Relaxed structures: P42/mnm MoO2(100) on Fm-3m Ca(100)

6 cells of MoO2(100) on 5 of Ca(100), with [01-1] along [001]; the film is strained by +0.5% and −3.8% in the plane and +2.2% along its normal. The learned potential PET-MAD placed the film on the substrate, for up to three pairs of terminations. DFT then relaxed up to 6 Å on each side of the interface, with the rest of the substrate held and the rest of the film rigid, and the same atoms of each slab alone.

The interface (25 Ca, 30 Mo and 60 O atoms), relaxed in r2SCAN+rVV10:
115
Lattice="3.928 3.928 0 -11.7839 7.8559 0 0 0 38.4" pbc="T T F"
Ca -3.929 3.919 6.672
Ca -0.001 3.919 6.672
Ca -7.857 7.847 6.672
Ca -3.929 7.847 6.672
Ca -7.857 11.775 6.672
Ca -1.967 1.96 9.356
Ca 1.961 1.96 9.356
Ca -5.895 5.888 9.356
Ca -1.967 5.888 9.356
Ca -5.895 9.816 9.356
Ca 0 0 12.116
Ca -3.928 3.928 12.116
Ca 0 3.928 12.116
Ca -7.856 7.856 12.116
Ca -3.928 7.856 12.116
Ca -5.953 5.919 14.795
Ca -1.896 5.851 14.815
Ca -5.932 9.877 14.91
Ca -1.913 1.915 14.98
Ca -9.78 9.823 15.023
Ca -4.02 4.15 17.626
Ca -3.939 7.739 17.561
Ca -7.363 7.774 18.223
Ca -11.545 7.981 18.248
Ca -0.192 3.66 18.32
O -2.408 3.415 18.974
O 1.896 4.538 18.989
O -3.649 5.979 19.042
O -9.44 7.341 19.093
O -5.437 8.234 19.165
O 0.809 1.906 19.418
Mo -2.655 2 20.441
Mo -8.531 5.724 20.374
Mo 1.922 3.252 20.531
Mo -3.193 4.58 20.475
Mo -4.066 7.299 20.548
Mo -9.451 8.675 20.548
O -7.922 7.561 21.237
O -1.355 0.989 21.514
O -1.94 3.528 21.51
O -7.215 4.87 21.518
O -2.706 6.262 21.534
O -8.529 10.123 21.552
O -5.931 9.524 21.746
O -4.544 4.263 21.779
O -0.097 5.559 21.882
O -5.383 6.888 21.86
O 0.714 2.956 21.977
O -10.584 8.232 21.975
Mo -1.373 6.74 22.946
Mo -6.667 8.044 22.913
Mo -0.119 1.507 23.021
Mo -0.672 3.907 22.994
Mo -5.895 5.187 22.972
Mo -7.226 10.419 22.983
O -7.274 6.357 23.931
O 3.192 3.725 23.99
O -2.025 5.06 23.971
O -8.015 8.943 24.034
O -1.482 2.434 24.07
O -2.745 7.66 24.066
O -4.034 3.106 24.402
O 0.542 4.372 24.434
O -4.67 5.684 24.392
O -9.928 6.985 24.407
O -5.366 8.331 24.372
O 1.165 1.774 24.451
Mo -2.686 2.038 25.467
Mo 1.896 3.347 25.467
Mo -3.341 4.657 25.467
Mo -8.578 5.966 25.467
Mo -3.996 7.275 25.467
Mo -9.233 8.585 25.467
O -1.32 1.002 26.54
O -1.974 3.62 26.54
O -7.212 4.93 26.54
O -2.629 6.239 26.54
O -7.866 7.548 26.54
O -8.521 10.167 26.54
O 0.656 2.956 26.951
O -4.582 4.265 26.951
O 0.001 5.574 26.951
O -5.236 6.883 26.951
O -10.473 8.193 26.951
O -5.891 9.502 26.951
Mo -0.083 1.369 27.94
Mo -0.738 3.988 27.94
Mo -5.975 5.297 27.94
Mo -1.392 6.606 27.94
Mo -6.63 7.916 27.94
Mo -7.284 10.534 27.94
O -1.464 2.404 29.065
O 3.118 3.713 29.065
O -2.119 5.022 29.065
O -7.356 6.332 29.065
O -2.773 7.641 29.065
O -8.011 8.95 29.065
O 1.073 1.74 29.584
O -4.164 3.049 29.584
O 0.418 4.359 29.584
O -4.819 5.668 29.584
O -10.056 6.977 29.584
O -5.474 8.287 29.584
Mo -2.686 2.04 30.409
Mo 1.897 3.349 30.409
Mo -3.341 4.658 30.409
Mo -8.578 5.968 30.409
Mo -3.995 7.277 30.409
Mo -9.233 8.586 30.409
O -2.776 3.407 31.737
O 1.807 4.716 31.737
O -3.431 6.026 31.737
O -8.668 7.335 31.737
O -4.085 8.644 31.737
O -9.322 9.954 31.737

The strained slab of P42/mnm MoO2(100) alone (30 Mo and 60 O atoms), relaxed in r2SCAN+rVV10:
90
Lattice="3.928 3.928 0 -11.7839 7.8559 0 0 0 25.92" pbc="T T F"
O 1.427 1.818 6.799
O -3.81 3.127 6.799
O 0.773 4.482 6.798
O -4.464 5.791 6.798
O -9.702 7.101 6.798
O -5.12 8.365 6.799
Mo 1.508 3.247 8.082
Mo -3.73 4.556 8.082
Mo 0.768 5.843 8.144
Mo -4.47 7.152 8.144
Mo -9.707 8.461 8.144
Mo -5.039 9.794 8.082
O -2.182 3.525 8.751
O 2.38 4.91 8.765
O -2.857 6.219 8.765
O -8.095 7.528 8.765
O -3.491 8.762 8.751
O -8.728 10.071 8.751
O 0.368 2.903 9.474
O -4.869 4.212 9.474
O -0.443 5.477 9.524
O -5.68 6.787 9.524
O -10.918 8.096 9.524
O -6.179 9.449 9.474
Mo -0.536 1.412 10.518
Mo -1.138 3.762 10.515
Mo -6.375 5.072 10.515
Mo -1.845 6.65 10.518
Mo -7.082 7.959 10.518
Mo -7.684 10.309 10.515
O 2.693 3.617 11.423
O -2.544 4.926 11.423
O -7.781 6.236 11.423
O -1.991 2.282 11.511
O -3.3 7.519 11.511
O -8.537 8.829 11.511
O 0.676 1.654 11.977
O 0.028 4.228 11.966
O -5.209 5.537 11.966
O -0.633 6.892 11.977
O -5.87 8.201 11.977
O -6.518 10.775 11.966
Mo 1.426 3.225 12.997
Mo -3.812 4.534 12.997
Mo 0.771 5.843 12.997
Mo -4.466 7.153 12.997
Mo -9.704 8.462 12.997
Mo -5.121 9.771 12.997
O -2.445 3.498 14.07
O 2.138 4.807 14.07
O -3.1 6.116 14.07
O -8.337 7.426 14.07
O -3.754 8.735 14.07
O -8.992 10.044 14.07
O 0.185 2.833 14.481
O -5.052 4.142 14.481
O -0.47 5.452 14.481
O -5.707 6.761 14.481
O -10.944 8.07 14.481
O -6.361 9.38 14.481
Mo -0.554 1.246 15.47
Mo -1.208 3.865 15.47
Mo -6.446 5.174 15.47
Mo -1.863 6.484 15.47
Mo -7.1 7.793 15.47
Mo -7.755 10.412 15.47
O -1.935 2.281 16.595
O 2.648 3.59 16.595
O -2.589 4.899 16.595
O -7.827 6.209 16.595
O -3.244 7.518 16.595
O -8.481 8.828 16.595
O 0.602 1.617 17.114
O -0.052 4.236 17.114
O -5.29 5.545 17.114
O -0.707 6.855 17.114
O -5.944 8.164 17.114
O -6.599 10.782 17.114
Mo 1.426 3.226 17.939
Mo -3.811 4.536 17.939
Mo 0.771 5.845 17.939
Mo -4.466 7.154 17.939
Mo -9.703 8.464 17.939
Mo -5.121 9.773 17.939
O -3.247 3.284 19.267
O 1.336 4.594 19.267
O -3.901 5.903 19.267
O -9.138 7.212 19.267
O -4.556 8.521 19.267
O -9.793 9.831 19.267
